Relaxed crystal structures

Cs2NiSb2 (P3121), relaxed in r2SCAN:
{"group": "P3_121", "cell": {"a": 10.598, "c": 7.428}, "sites": [["Cs", "3a", 0.5202, 0, "1/3"], ["Cs", "3b", 0.2946, 0, "5/6"], ["Ni", "3b", 0.9529, 0, "5/6"], ["Sb", "6c", 0.2523, 0.1491, 0.2823]]}
